Relaxed structures: P-4m2 InGaP2(112) [zincblende (110)] on Fd-3m ZnGa2O4(110)

1 cell of InGaP2(112) on 1 of ZnGa2O4(110), with [1-10] along [1-10]; the film is strained by +4.4% and +3.8% in the plane and −2.2% along its normal. The learned potential PET-MAD placed the film on the substrate, for up to three pairs of terminations. DFT then relaxed up to 6 Å on each side of the interface, with the rest of the substrate held and the rest of the film rigid, and the same atoms of each slab alone.

The strained slab of P-4m2 InGaP2(112) [zincblende (110)] alone (11 Ga, 11 In and 22 P atoms), relaxed in r2SCAN+rVV10:
44
Lattice="5.8848 0 0 0 8.3223 0 0 0 33.6" pbc="T T F"
P 5.282 4.731 6.796
P 5.066 0.837 6.911
In 0.42 6.986 7.408
Ga 0.444 2.744 7.509
Ga 3.788 0.709 8.922
P 2.356 2.691 8.886
In 3.752 4.873 8.851
P 2.359 7.055 9.027
P 5.279 0.638 10.845
In 0.789 2.83 10.939
Ga 0.844 6.967 10.937
P 5.248 4.996 10.965
P 2.343 6.898 12.81
In 3.748 0.753 12.881
P 2.343 2.932 12.948
Ga 3.797 4.916 12.879
Ga 0.855 2.863 14.84
P 5.286 4.845 14.771
In 0.806 7.022 14.842
P 5.286 0.879 14.909
P 2.343 2.791 16.732
Ga 3.797 0.809 16.801
In 3.748 4.969 16.802
P 2.343 7.148 16.87
P 5.286 0.738 18.692
In 0.806 2.915 18.763
P 5.286 5.094 18.831
Ga 0.855 7.078 18.762
In 3.748 0.862 20.724
Ga 3.797 5.025 20.722
P 2.343 7.007 20.653
P 2.343 3.041 20.791
P 5.245 4.949 22.636
Ga 0.84 2.977 22.657
In 0.792 7.113 22.656
P 5.276 0.978 22.758
P 2.358 2.89 24.569
Ga 3.778 0.903 24.675
In 3.745 5.077 24.741
P 2.342 7.246 24.717
Ga 0.444 7.197 26.119
In 0.432 2.952 26.191
P 5.063 0.787 26.692
P 5.273 5.199 26.806
